Relaxed structures: P2/c InTaO4(010) on I-42d CuInSe2(101)

3 cells of InTaO4(010) on 2 of CuInSe2(101), with [101] along [11-1]; the film is strained by +2.7% and −2.4% in the plane and +0.4% along its normal. The learned potential PET-MAD placed the film on the substrate, for up to three pairs of terminations. DFT then relaxed up to 6 Å on each side of the interface, with the rest of the substrate held and the rest of the film rigid, and the same atoms of each slab alone.

The interface (20 Cu, 44 In, 96 O, 40 Se and 24 Ta atoms), relaxed in r2SCAN+rVV10:
224
Lattice="-2.893 6.4874 0 -8.6791 -6.4874 0 0 0 64" pbc="T T F"
Se -7.294 -0.687 7.772
Se -1.508 -0.687 7.772
Se -9.864 -3.128 8.94
Se -6.971 3.359 8.94
In -8.242 1.174 9.148
In -2.456 1.174 9.148
In -5.763 -1.331 9.715
In -2.87 5.156 9.715
Se -10.252 0.78 10.676
Se -4.465 0.78 10.676
Cu -8.823 -3.772 10.997
Cu -5.93 2.715 10.997
Se -7.387 -1.92 11.71
Se -4.494 4.567 11.71
Cu -8.661 0.029 12.339
Cu -2.875 0.029 12.339
Se -7.245 1.921 12.867
Se -1.458 1.921 12.867
In -5.786 -2.544 13.661
In -2.893 3.944 13.661
Se -9.951 -0.599 14.309
Se -4.165 -0.599 14.309
In -8.679 -5.142 14.956
In -5.786 1.345 14.956
Se -7.233 -3.12 15.76
Se -4.34 3.367 15.76
Cu -8.679 -1.253 16.251
Cu -2.893 -1.253 16.251
Se -7.407 0.691 16.898
Se -1.621 0.691 16.898
Cu -5.786 -3.852 17.545
Cu -2.893 2.635 17.545
Se -10.126 -1.986 18.036
Se -4.34 -1.986 18.036
In -8.679 -6.451 18.84
In -5.786 0.037 18.84
Se -7.058 -4.506 19.488
Se -4.165 1.981 19.488
In -8.679 -2.562 20.135
In -5.786 3.925 20.135
Se -7.233 -0.54 20.939
Se -1.446 -0.54 20.939
Cu -8.679 1.327 21.43
Cu -2.893 1.327 21.43
Se -4.514 -3.216 22.077
Se -1.621 3.271 22.077
Cu -5.786 -1.272 22.724
Cu -2.893 5.216 22.724
Se -10.126 0.595 23.215
Se -4.34 0.595 23.215
In -8.679 -3.87 24.019
In -5.786 2.617 24.019
Se -7.058 -1.926 24.666
Se -4.165 4.561 24.666
In -8.679 0.018 25.314
In -2.893 0.018 25.314
Se -7.233 2.041 26.117
Se -1.446 2.041 26.117
Cu -5.786 -2.58 26.608
Cu -2.893 3.907 26.608
Se -10.3 -0.636 27.256
Se -4.514 -0.636 27.256
Cu -8.643 -5.165 27.855
Cu -5.775 1.315 27.894
Se -7.241 -3.295 28.385
Se -4.337 3.177 28.391
In -8.701 -1.3 29.209
In -2.898 -1.304 29.209
Se -7.141 0.678 29.788
Se -1.263 0.668 29.765
In -2.782 2.659 30.429
In -5.861 -3.879 30.54
Se -4.331 -1.926 31.322
Se -10.251 -1.674 31.321
Cu -5.466 0.137 31.271
Cu -8.47 -6.134 31.57
Se -4.207 1.753 32.339
Se -7.589 -4.17 32.398
Cu -5.978 3.247 32.709
Cu -8.953 -2.243 33.114
O -7.628 -1.742 34.474
O -3.563 -0.989 34.536
O -0.824 0.424 34.465
O -8.232 1.111 34.503
O -1.613 3.328 34.49
O -5.884 2.616 34.576
In -6.491 -3.624 34.794
In -4.602 0.841 34.833
In -2.677 5.135 34.917
Ta -1.219 1.844 35.637
Ta -3.22 -2.376 35.71
Ta -7.951 -0.284 35.655
O -7.986 -4.323 36.083
O -5.148 -2.718 36.104
O -9.892 -0.552 36.099
O -6.032 -0.019 36.08
O -3.141 1.59 36.091
O -4.147 4.297 36.067
O -7.512 -1.612 37.311
O -3.654 -1.122 37.327
O -0.755 0.533 37.259
O -8.464 1.061 37.286
O -5.566 2.698 37.306
O -1.712 3.214 37.266
Ta -5.605 -1.374 37.696
Ta -10.383 0.811 37.677
Ta -3.646 2.949 37.677
In -8.968 -2.446 38.581
In -2.19 -0.279 38.591
In -7.019 1.881 38.588
O -7.741 -4.243 38.876
O -5.351 -2.813 38.889
O -10.177 -0.636 38.874
O -5.809 0.081 38.883
O -3.409 1.514 38.879
O -3.863 4.407 38.863
O -10.141 -3.163 40.291
O -7.763 -1.727 40.291
O -3.391 -1.001 40.291
O -1.012 0.435 40.291
O -8.213 1.162 40.291
O -5.834 2.597 40.291
In -6.543 -3.527 40.575
In -4.614 0.798 40.575
In -2.685 5.123 40.575
Ta -7.989 -0.283 41.495
Ta -1.238 1.88 41.495
Ta -6.06 4.042 41.495
O -7.98 -4.353 41.883
O -5.105 -2.703 41.884
O -9.927 -0.541 41.884
O -6.051 -0.028 41.883
O -3.177 1.622 41.884
O -4.122 4.297 41.883
O -7.515 -1.621 43.083
O -3.64 -1.111 43.082
O -0.765 0.542 43.083
O -8.462 1.051 43.082
O -5.587 2.704 43.083
O -1.712 3.214 43.082
Ta -5.577 -1.364 43.47
Ta -10.399 0.798 43.47
Ta -3.648 2.961 43.47
In -8.954 -2.445 44.39
In -2.203 -0.282 44.39
In -7.025 1.88 44.39
O -7.728 -4.244 44.673
O -5.352 -2.809 44.674
O -10.174 -0.647 44.674
O -5.8 0.081 44.673
O -3.424 1.516 44.674
O -3.871 4.405 44.673
O -10.141 -3.163 46.093
O -7.763 -1.727 46.093
O -3.391 -1.001 46.093
O -1.012 0.435 46.093
O -8.213 1.162 46.093
O -5.834 2.597 46.093
In -6.543 -3.527 46.378
In -4.614 0.798 46.378
In -2.685 5.123 46.378
Ta -7.989 -0.283 47.298
Ta -1.238 1.88 47.298
Ta -6.06 4.042 47.298
O -7.98 -4.353 47.686
O -5.105 -2.703 47.686
O -9.927 -0.541 47.686
O -6.051 -0.028 47.686
O -3.177 1.622 47.686
O -4.122 4.297 47.686
O -7.515 -1.621 48.885
O -3.64 -1.111 48.884
O -0.765 0.542 48.885
O -8.462 1.051 48.884
O -5.587 2.704 48.885
O -1.712 3.214 48.884
Ta -5.577 -1.364 49.272
Ta -10.399 0.798 49.272
Ta -3.648 2.961 49.272
In -8.954 -2.445 50.192
In -2.203 -0.282 50.192
In -7.025 1.88 50.192
O -7.728 -4.244 50.475
O -5.352 -2.809 50.477
O -10.174 -0.647 50.477
O -5.8 0.081 50.475
O -3.424 1.516 50.477
O -3.871 4.405 50.475
O -10.147 -3.161 51.874
O -7.757 -1.728 51.873
O -3.396 -0.999 51.874
O -1.007 0.434 51.873
O -8.218 1.164 51.874
O -5.828 2.597 51.873
In -6.543 -3.527 52.192
In -4.615 0.798 52.192
In -2.686 5.123 52.192
Ta -7.989 -0.283 53.055
Ta -1.238 1.88 53.055
Ta -6.06 4.042 53.055
O -7.999 -4.346 53.481
O -5.088 -2.707 53.479
O -9.91 -0.544 53.479
O -6.07 -0.021 53.481
O -3.159 1.618 53.479
O -4.142 4.304 53.481
O -7.472 -1.658 54.643
O -3.684 -1.069 54.642
O -0.722 0.504 54.643
O -8.506 1.093 54.642
O -5.543 2.667 54.643
O -1.755 3.255 54.642
Ta -5.577 -1.367 55.144
Ta -10.399 0.796 55.144
Ta -3.648 2.958 55.144
In -8.952 -2.448 55.79
In -2.201 -0.286 55.79
In -7.023 1.877 55.79
O -7.952 -4.238 56.259
O -5.129 -2.82 56.259
O -9.951 -0.658 56.259
O -6.024 0.087 56.259
O -3.2 1.505 56.259
O -4.095 4.412 56.259

The strained slab of P2/c InTaO4(010) alone (24 In, 96 O and 24 Ta atoms), relaxed in r2SCAN+rVV10:
144
Lattice="-2.893 6.4874 0 -8.6791 -6.4874 0 0 0 35.84" pbc="T T F"
O -7.542 -1.739 7.037
O -3.611 -1.009 7.036
O -0.791 0.423 7.037
O -8.434 1.156 7.037
O -5.612 2.584 7.037
O -1.682 3.318 7.037
In -6.541 -3.535 7.494
In -4.611 0.787 7.494
In -2.683 5.114 7.494
Ta -7.987 -0.291 8.155
Ta -1.237 1.87 8.155
Ta -6.058 4.031 8.155
O -8.02 -4.316 8.661
O -5.062 -2.755 8.662
O -9.884 -0.592 8.661
O -6.091 0.009 8.661
O -3.133 1.57 8.662
O -4.162 4.333 8.661
O -7.498 -1.636 9.817
O -3.655 -1.109 9.817
O -0.748 0.526 9.817
O -8.477 1.053 9.817
O -5.569 2.689 9.817
O -1.726 3.216 9.817
Ta -5.576 -1.373 10.24
Ta -10.398 0.79 10.24
Ta -3.647 2.952 10.24
In -8.951 -2.454 11.114
In -2.201 -0.291 11.114
In -7.023 1.871 11.114
O -7.736 -4.254 11.426
O -5.346 -2.816 11.427
O -10.167 -0.654 11.427
O -5.807 0.071 11.426
O -3.417 1.508 11.427
O -3.879 4.396 11.426
O -10.14 -3.172 12.828
O -7.762 -1.736 12.828
O -3.39 -1.009 12.828
O -1.011 0.426 12.828
O -8.212 1.153 12.828
O -5.833 2.589 12.828
In -6.542 -3.535 13.113
In -4.613 0.79 13.113
In -2.684 5.114 13.113
Ta -7.987 -0.291 14.033
Ta -1.237 1.871 14.033
Ta -6.059 4.034 14.033
O -7.979 -4.362 14.42
O -5.104 -2.712 14.421
O -9.926 -0.549 14.421
O -6.05 -0.037 14.42
O -3.175 1.613 14.421
O -4.121 4.288 14.42
O -7.514 -1.629 15.62
O -3.639 -1.12 15.619
O -0.764 0.533 15.62
O -8.461 1.042 15.619
O -5.586 2.696 15.62
O -1.711 3.205 15.619
Ta -5.576 -1.373 16.007
Ta -10.398 0.79 16.007
Ta -3.647 2.952 16.007
In -8.953 -2.454 16.927
In -2.202 -0.291 16.927
In -7.024 1.871 16.927
O -7.727 -4.253 17.21
O -5.351 -2.818 17.211
O -10.173 -0.656 17.211
O -5.798 0.072 17.21
O -3.422 1.507 17.211
O -3.87 4.397 17.21
O -10.14 -3.172 18.63
O -7.762 -1.736 18.63
O -3.39 -1.009 18.63
O -1.011 0.426 18.63
O -8.212 1.153 18.63
O -5.833 2.589 18.63
In -6.542 -3.535 18.915
In -4.613 0.79 18.915
In -2.684 5.114 18.915
Ta -7.987 -0.291 19.835
Ta -1.237 1.871 19.835
Ta -6.059 4.034 19.835
O -7.979 -4.362 20.223
O -5.104 -2.712 20.223
O -9.926 -0.549 20.223
O -6.05 -0.037 20.223
O -3.175 1.613 20.223
O -4.121 4.288 20.223
O -7.514 -1.629 21.422
O -3.639 -1.12 21.421
O -0.764 0.533 21.422
O -8.461 1.042 21.421
O -5.586 2.696 21.422
O -1.711 3.205 21.421
Ta -5.576 -1.373 21.809
Ta -10.398 0.79 21.809
Ta -3.647 2.952 21.809
In -8.953 -2.454 22.729
In -2.202 -0.291 22.729
In -7.024 1.871 22.729
O -7.727 -4.253 23.013
O -5.351 -2.818 23.014
O -10.173 -0.656 23.014
O -5.798 0.072 23.013
O -3.422 1.507 23.014
O -3.87 4.397 23.013
O -10.146 -3.17 24.411
O -7.756 -1.736 24.41
O -3.395 -1.008 24.411
O -1.006 0.426 24.41
O -8.217 1.155 24.411
O -5.827 2.588 24.41
In -6.542 -3.535 24.729
In -4.614 0.79 24.729
In -2.685 5.114 24.729
Ta -7.988 -0.291 25.592
Ta -1.237 1.871 25.592
Ta -6.059 4.034 25.592
O -7.998 -4.354 26.018
O -5.087 -2.715 26.016
O -9.909 -0.553 26.016
O -6.069 -0.029 26.018
O -3.158 1.609 26.016
O -4.141 4.296 26.018
O -7.471 -1.667 27.18
O -3.683 -1.078 27.179
O -0.72 0.496 27.18
O -8.505 1.084 27.179
O -5.542 2.658 27.18
O -1.754 3.247 27.179
Ta -5.576 -1.375 27.681
Ta -10.398 0.787 27.681
Ta -3.647 2.95 27.681
In -8.951 -2.457 28.327
In -2.2 -0.294 28.327
In -7.022 1.868 28.327
O -7.951 -4.247 28.796
O -5.128 -2.829 28.796
O -9.95 -0.666 28.796
O -6.023 0.078 28.796
O -3.199 1.496 28.796
O -4.094 4.403 28.796

The interface (20 Cu, 44 In, 96 O, 40 Se and 24 Ta atoms), relaxed in r2SCAN+rVV10:
224
Lattice="-2.893 6.4874 0 -8.6791 -6.4874 0 0 0 61.44" pbc="T T F"
Se -7.071 -4.429 6.598
Se -4.178 2.059 6.598
Cu -8.678 -5.808 7.372
Cu -5.785 0.68 7.372
Cu -8.384 -3.112 7.966
Cu -5.491 3.376 7.966
Se -7.375 -0.758 8.146
Se -1.589 -0.758 8.146
In -8.797 1.386 8.79
In -3.01 1.387 8.79
Se -10.034 -3.203 9.604
Se -7.141 3.284 9.604
In -5.808 -1.179 10.194
In -2.915 5.309 10.194
Se -10.117 0.802 10.996
Se -4.331 0.802 10.996
Cu -8.679 -3.834 11.488
Cu -5.786 2.654 11.488
Se -7.407 -1.889 12.135
Se -4.514 4.598 12.135
Cu -8.679 0.055 12.783
Cu -2.893 0.055 12.783
Se -7.233 1.921 13.274
Se -1.446 1.921 13.274
In -5.786 -2.544 14.077
In -2.893 3.944 14.077
Se -9.951 -0.599 14.725
Se -4.165 -0.599 14.725
In -8.679 -5.142 15.372
In -5.786 1.345 15.372
Se -7.233 -3.12 16.176
Se -4.34 3.367 16.176
Cu -8.679 -1.253 16.667
Cu -2.893 -1.253 16.667
Se -7.407 0.691 17.314
Se -1.621 0.691 17.314
Cu -5.786 -3.852 17.962
Cu -2.893 2.635 17.962
Se -10.126 -1.986 18.453
Se -4.34 -1.986 18.453
In -8.679 -6.451 19.256
In -5.786 0.037 19.256
Se -7.058 -4.506 19.904
Se -4.165 1.981 19.904
In -8.679 -2.562 20.551
In -5.786 3.925 20.551
Se -7.233 -0.54 21.355
Se -1.446 -0.54 21.355
Cu -8.679 1.327 21.846
Cu -2.893 1.327 21.846
Se -4.514 -3.216 22.493
Se -1.621 3.271 22.493
Cu -5.786 -1.272 23.14
Cu -2.893 5.216 23.14
Se -10.126 0.595 23.631
Se -4.34 0.595 23.631
In -8.679 -3.87 24.435
In -5.786 2.617 24.435
Se -7.058 -1.926 25.082
Se -4.165 4.561 25.082
In -8.679 0.018 25.73
In -2.893 0.018 25.73
Se -1.429 2.056 26.55
Se -7.25 2.004 26.552
Cu -5.787 -2.606 27.014
Cu -2.928 3.891 27.06
Se -4.465 -0.7 27.638
Se -10.385 -0.548 27.601
Cu -8.691 -5.064 28.422
Cu -5.983 1.108 28.393
Se -4.366 2.829 28.747
Se -7.291 -3.109 28.819
In -2.537 -1.402 29.352
In -8.764 -1.059 29.566
Se -1.005 0.396 30.358
Se -7.4 1.031 30.516
In -3.022 1.923 30.821
In -5.802 -3.189 30.929
Se -10.475 -2.307 31.006
Se -4.315 -1.058 31.16
O -3.623 1.462 32.849
O -8.371 -4.447 33.093
O -5.782 -3.217 33.054
O -4.49 4.153 33.098
O -6.428 -0.331 33.176
O -10.498 -0.77 33.276
In -9.537 -2.679 33.405
In -2.785 -0.589 33.367
In -7.528 1.424 33.478
Ta -4.161 2.753 34.235
Ta -8.079 -5.838 34.283
Ta -6.14 -1.727 34.341
O -1.355 0.294 34.625
O -6.086 2.375 34.617
O -8.068 -1.965 34.713
O -4.195 -1.422 34.682
O -2.271 3.011 34.734
O -8.992 0.841 34.787
O -3.74 1.292 35.802
O -5.63 -3.05 35.897
O -6.59 -0.385 35.896
O -4.666 3.998 35.868
O -8.571 -4.635 35.953
O -10.471 -0.795 35.965
Ta -3.695 -2.762 36.267
Ta -8.578 -0.592 36.299
Ta -1.823 1.572 36.272
In -7.086 -3.846 37.213
In -5.151 0.48 37.171
In -3.23 4.817 37.195
O -8.31 -2.047 37.49
O -3.94 -1.336 37.468
O -1.591 0.117 37.46
O -8.749 0.847 37.517
O -6.359 2.276 37.452
O -2.057 2.996 37.494
O -8.275 -4.561 38.894
O -5.896 -3.125 38.894
O -10.718 -0.963 38.894
O -6.346 -0.236 38.894
O -3.968 1.2 38.894
O -4.418 4.089 38.894
In -9.498 -2.762 39.179
In -2.748 -0.6 39.179
In -7.569 1.563 39.179
Ta -8.051 -6.005 40.099
Ta -6.122 -1.681 40.099
Ta -4.193 2.644 40.099
O -8.061 -1.938 40.487
O -4.185 -1.426 40.486
O -1.31 0.224 40.487
O -9.006 0.736 40.486
O -6.132 2.386 40.487
O -2.256 2.899 40.486
O -8.525 -4.672 41.685
O -5.649 -3.018 41.686
O -10.471 -0.856 41.686
O -6.596 -0.347 41.685
O -3.72 1.306 41.686
O -4.667 3.978 41.685
Ta -3.711 -2.762 42.073
Ta -8.532 -0.599 42.073
Ta -1.782 1.563 42.073
In -7.087 -3.843 42.993
In -5.159 0.482 42.993
In -3.23 4.807 42.993
O -8.308 -2.045 43.278
O -3.933 -1.317 43.276
O -1.557 0.118 43.278
O -8.755 0.845 43.276
O -6.379 2.28 43.278
O -2.005 3.008 43.276
O -8.275 -4.561 44.696
O -5.896 -3.125 44.697
O -10.718 -0.963 44.697
O -6.346 -0.236 44.696
O -3.968 1.2 44.697
O -4.418 4.089 44.696
In -9.498 -2.762 44.981
In -2.748 -0.6 44.981
In -7.569 1.563 44.981
Ta -8.051 -6.005 45.901
Ta -6.122 -1.681 45.901
Ta -4.193 2.644 45.901
O -8.061 -1.938 46.289
O -4.185 -1.426 46.289
O -1.31 0.224 46.289
O -9.006 0.736 46.289
O -6.132 2.386 46.289
O -2.256 2.899 46.289
O -8.525 -4.672 47.487
O -5.649 -3.018 47.488
O -10.471 -0.856 47.488
O -6.596 -0.347 47.487
O -3.72 1.306 47.488
O -4.667 3.978 47.487
Ta -3.711 -2.762 47.875
Ta -8.532 -0.599 47.875
Ta -1.782 1.563 47.875
In -7.087 -3.843 48.795
In -5.159 0.482 48.795
In -3.23 4.807 48.795
O -8.308 -2.045 49.08
O -3.933 -1.317 49.079
O -1.557 0.118 49.08
O -8.755 0.845 49.079
O -6.379 2.28 49.08
O -2.005 3.008 49.079
O -8.28 -4.559 50.477
O -5.891 -3.126 50.476
O -10.713 -0.963 50.476
O -6.352 -0.234 50.477
O -3.962 1.199 50.476
O -4.423 4.091 50.477
In -9.499 -2.762 50.795
In -2.748 -0.6 50.795
In -7.57 1.563 50.795
Ta -8.051 -6.005 51.658
Ta -6.122 -1.681 51.658
Ta -4.194 2.644 51.658
O -8.044 -1.942 52.082
O -4.204 -1.419 52.084
O -1.293 0.22 52.082
O -9.026 0.744 52.084
O -6.115 2.383 52.082
O -2.275 2.906 52.084
O -8.568 -4.63 53.245
O -5.606 -3.056 53.246
O -10.427 -0.894 53.246
O -6.639 -0.305 53.245
O -3.677 1.269 53.246
O -4.71 4.02 53.245
Ta -3.711 -2.764 53.747
Ta -8.532 -0.602 53.747
Ta -1.782 1.56 53.747
In -7.085 -3.846 54.393
In -5.157 0.479 54.393
In -3.228 4.804 54.393
O -8.085 -2.055 54.862
O -4.157 -1.311 54.862
O -1.334 0.107 54.862
O -8.979 0.852 54.862
O -6.156 2.27 54.862
O -2.229 3.014 54.862
